Relaxed structures: Cmcm ZrGe2(010) on I41/amd TiO2(112)

2 cells of ZrGe2(010) on 1 of TiO2(112), with [10-1] along [1-10]; the film is strained by +2.1% and −0.2% in the plane and −0.6% along its normal. The learned potential PET-MAD placed the film on the substrate, for up to three pairs of terminations. DFT then relaxed up to 6 Å on each side of the interface, with the rest of the substrate held and the rest of the film rigid, and the same atoms of each slab alone.

The slab of I41/amd TiO2(112) alone (32 O and 16 Ti atoms), relaxed in r2SCAN+rVV10:
48
Lattice="5.3533 0 0 0 5.4594 0 0 0 32" pbc="T T F"
O 5.276 2.22 6.92
O 4.09 4.95 6.922
Ti 4.228 1.005 7.908
Ti 5.136 3.733 7.907
O 0.067 0.151 8.901
O 3.947 2.88 8.902
O 2.679 0.786 9.162
O 1.334 3.515 9.164
Ti 2.595 2.453 10.19
Ti 1.419 5.182 10.187
O 1.326 1.464 11.155
O 2.688 4.193 11.157
O 3.99 2.121 11.54
O 0.023 4.851 11.539
Ti 0 1.102 12.501
Ti 4.015 3.832 12.501
O 4.015 0.102 13.474
O 0 2.831 13.474
O 1.338 0.79 13.861
O 2.677 3.52 13.861
Ti 1.338 2.519 14.834
Ti 2.677 5.249 14.834
O 2.677 1.519 15.807
O 1.338 4.249 15.807
O 0 2.208 16.194
O 4.015 4.937 16.194
Ti 4.015 1.207 17.167
Ti 0 3.937 17.167
O 0 0.207 18.14
O 4.015 2.937 18.14
O 2.677 0.895 18.527
O 1.338 3.625 18.527
Ti 2.677 2.625 19.5
Ti 1.338 5.354 19.5
O 1.315 1.614 20.465
O 2.7 4.343 20.466
O 4.008 2.271 20.849
O 0.006 5.001 20.849
Ti 5.289 1.289 21.82
Ti 4.079 4.018 21.82
O 4.031 0.211 22.863
O 5.338 2.94 22.862
O 1.3 0.851 23.083
O 2.717 3.581 23.085
Ti 2.477 0.016 24.107
Ti 1.538 2.745 24.107
O 2.585 1.532 25.085
O 1.428 4.262 25.084

The strained slab of Cmcm ZrGe2(010) alone (16 Ge and 8 Zr atoms), relaxed in r2SCAN+rVV10:
24
Lattice="5.3533 0 0 0 5.4594 0 0 0 25.6" pbc="T T F"
Ge 0.658 1.55 6.466
Zr 3.335 1.55 6.536
Zr 0.658 4.28 6.536
Ge 3.335 4.28 6.465
Ge 4.672 0.184 8.614
Ge 1.995 2.914 8.614
Zr 1.995 0.184 9.406
Zr 4.672 2.914 9.406
Ge 0.658 1.547 11.584
Ge 3.333 1.551 11.586
Ge 0.657 4.28 11.586
Ge 3.335 4.277 11.584
Zr 4.669 0.186 13.764
Zr 1.992 2.915 13.764
Ge 1.993 0.186 14.476
Ge 4.67 2.915 14.476
Ge 3.331 1.543 16.33
Ge 0.655 4.273 16.33
Zr 0.655 1.543 16.789
Zr 3.332 4.272 16.789
Ge 1.996 0.188 19.077
Ge 4.673 0.18 19.072
Ge 1.997 2.91 19.072
Ge 4.673 2.917 19.077

The interface (16 Ge, 32 O, 16 Ti and 8 Zr atoms), relaxed in r2SCAN+rVV10:
72
Lattice="5.3533 0 0 0 5.4594 0 0 0 46.08" pbc="T T F"
O 5.276 2.22 6.706
O 4.09 4.95 6.708
Ti 4.228 1.005 7.693
Ti 5.136 3.733 7.693
O 0.067 0.151 8.687
O 3.947 2.88 8.688
O 2.679 0.786 8.948
O 1.334 3.515 8.95
Ti 2.595 2.453 9.975
Ti 1.419 5.182 9.972
O 1.326 1.464 10.941
O 2.688 4.193 10.942
O 3.99 2.121 11.325
O 0.023 4.851 11.324
Ti 0 1.102 12.287
Ti 4.015 3.832 12.287
O 4.015 0.102 13.26
O 0 2.831 13.26
O 1.338 0.79 13.647
O 2.677 3.52 13.647
Ti 1.338 2.519 14.62
Ti 2.677 5.249 14.62
O 2.677 1.519 15.592
O 1.338 4.249 15.592
O 0 2.208 15.98
O 4.015 4.937 15.98
Ti 4.015 1.207 16.953
Ti 0 3.937 16.953
O 0 0.207 17.925
O 4.015 2.937 17.925
O 2.677 0.895 18.313
O 1.338 3.625 18.313
Ti 2.677 2.625 19.285
Ti 1.338 5.354 19.285
O 1.329 1.616 20.275
O 2.694 4.349 20.26
O 4.006 2.285 20.662
O 0.016 5.013 20.664
Ti 5.324 1.297 21.611
Ti 4.05 4.031 21.587
O 4.034 0.249 22.645
O 5.317 2.983 22.646
O 2.691 3.698 22.934
O 1.298 0.965 22.977
Ti 2.586 0.051 23.902
Ti 1.438 2.802 23.861
O 1.153 4.409 24.746
O 2.845 1.702 24.756
Ge 3.626 4.356 26.433
Ge 0.736 1.612 26.607
Zr 3.427 1.619 26.84
Zr 0.926 4.341 26.906
Ge 4.953 0.187 29.145
Ge 4.948 2.904 29.134
Ge 2.275 0.188 29.159
Ge 2.273 2.915 29.162
Zr 0.927 1.563 31.353
Zr 3.604 4.293 31.353
Ge 3.604 1.563 32.065
Ge 0.928 4.292 32.065
Ge 2.27 0.196 33.8
Ge 4.946 2.925 33.8
Zr 4.947 0.197 34.516
Zr 2.27 2.927 34.516
Ge 0.935 1.562 36.711
Ge 3.612 1.559 36.714
Ge 0.935 4.289 36.714
Ge 3.612 4.292 36.711
Zr 2.262 0.193 38.857
Zr 4.938 2.923 38.857
Ge 4.941 0.195 39.41
Ge 2.264 2.924 39.41

The strained slab of Cmcm ZrGe2(010) alone (16 Ge and 8 Zr atoms), relaxed in r2SCAN+rVV10:
24
Lattice="5.3533 0 0 0 5.4594 0 0 0 26.88" pbc="T T F"
Ge 0.986 1.558 7.016
Ge 3.663 4.288 7.015
Zr 3.663 1.559 7.63
Zr 0.986 4.289 7.63
Ge 2.326 0.195 9.807
Ge 5.003 0.196 9.803
Ge 2.325 2.924 9.804
Ge 5.002 2.925 9.807
Zr 0.986 1.56 11.991
Zr 3.663 4.289 11.991
Ge 3.663 1.56 12.702
Ge 0.987 4.289 12.702
Ge 2.329 0.193 14.438
Ge 5.005 2.922 14.438
Zr 5.006 0.194 15.153
Zr 2.329 2.924 15.153
Ge 0.994 1.559 17.349
Ge 3.671 4.289 17.349
Ge 3.671 1.556 17.351
Ge 0.994 4.286 17.351
Zr 2.321 0.19 19.494
Zr 4.997 2.92 19.494
Ge 5 0.192 20.047
Ge 2.323 2.921 20.047

The interface (16 Ge, 32 O, 16 Ti and 8 Zr atoms), relaxed in r2SCAN+rVV10:
72
Lattice="5.3533 0 0 0 5.4594 0 0 0 46.08" pbc="T T F"
O 5.276 2.22 6.892
O 4.09 4.95 6.894
Ti 4.228 1.005 7.88
Ti 5.136 3.733 7.879
O 0.067 0.151 8.873
O 3.947 2.88 8.874
O 2.679 0.786 9.134
O 1.334 3.515 9.136
Ti 2.595 2.453 10.162
Ti 1.419 5.182 10.159
O 1.326 1.464 11.127
O 2.688 4.193 11.129
O 3.99 2.121 11.512
O 0.023 4.851 11.511
Ti 0 1.102 12.473
Ti 4.015 3.832 12.473
O 4.015 0.102 13.446
O 0 2.831 13.446
O 1.338 0.79 13.833
O 2.677 3.52 13.833
Ti 1.338 2.519 14.806
Ti 2.677 5.249 14.806
O 2.677 1.519 15.779
O 1.338 4.249 15.779
O 0 2.208 16.166
O 4.015 4.937 16.166
Ti 4.015 1.207 17.139
Ti 0 3.937 17.139
O 0 0.207 18.112
O 4.015 2.937 18.112
O 2.677 0.895 18.499
O 1.338 3.625 18.499
Ti 2.677 2.625 19.472
Ti 1.338 5.354 19.472
O 1.335 1.619 20.46
O 2.683 4.349 20.456
O 0.005 5.027 20.849
O 4.005 2.292 20.852
Ti 5.34 1.314 21.791
Ti 4.03 4.043 21.79
O 4.08 0.271 22.845
O 5.301 2.999 22.823
O 1.346 1.035 23.17
O 2.679 3.777 23.158
Ti 2.649 0.059 24.078
Ti 1.379 2.784 24.057
O 2.969 1.796 24.922
O 1.052 4.478 24.911
Ge 0.656 2.026 26.583
Ge 3.549 2.282 26.626
Ge 3.509 4.775 26.576
Ge 0.945 4.99 26.704
Zr 1.95 3.353 28.726
Zr 4.615 0.625 28.76
Ge 1.947 0.627 29.498
Ge 4.626 3.361 29.487
Ge 3.294 1.988 31.242
Ge 0.617 4.718 31.242
Zr 0.618 1.989 31.957
Zr 3.295 4.719 31.957
Ge 1.955 0.622 34.135
Ge 4.631 0.625 34.136
Ge 1.954 3.355 34.136
Ge 4.632 3.351 34.135
Zr 3.29 1.988 36.284
Zr 0.613 4.717 36.284
Ge 0.612 1.99 37.075
Ge 3.289 4.72 37.075
Zr 1.951 0.624 39.106
Zr 4.627 3.353 39.106
Ge 4.63 0.623 39.196
Ge 1.953 3.353 39.196

The strained slab of Cmcm ZrGe2(010) alone (16 Ge and 8 Zr atoms), relaxed in r2SCAN+rVV10:
24
Lattice="5.3533 0 0 0 5.4594 0 0 0 25.6" pbc="T T F"
Ge 3.282 1.984 6.405
Ge 0.605 4.713 6.405
Ge 0.605 1.983 6.531
Ge 3.282 4.713 6.531
Zr 4.62 0.619 8.783
Zr 1.944 3.349 8.783
Ge 1.944 0.619 9.226
Ge 4.62 3.349 9.226
Ge 3.282 1.984 11.123
Ge 0.606 4.713 11.123
Zr 0.606 1.985 11.838
Zr 3.283 4.715 11.838
Ge 1.944 0.617 14.016
Ge 4.619 0.621 14.017
Ge 4.62 3.347 14.016
Ge 1.943 3.351 14.017
Zr 3.278 1.984 16.165
Zr 0.602 4.713 16.165
Ge 0.601 1.986 16.957
Ge 3.277 4.716 16.957
Zr 1.939 0.62 18.987
Zr 4.616 3.349 18.987
Ge 4.618 0.619 19.077
Ge 1.941 3.349 19.077
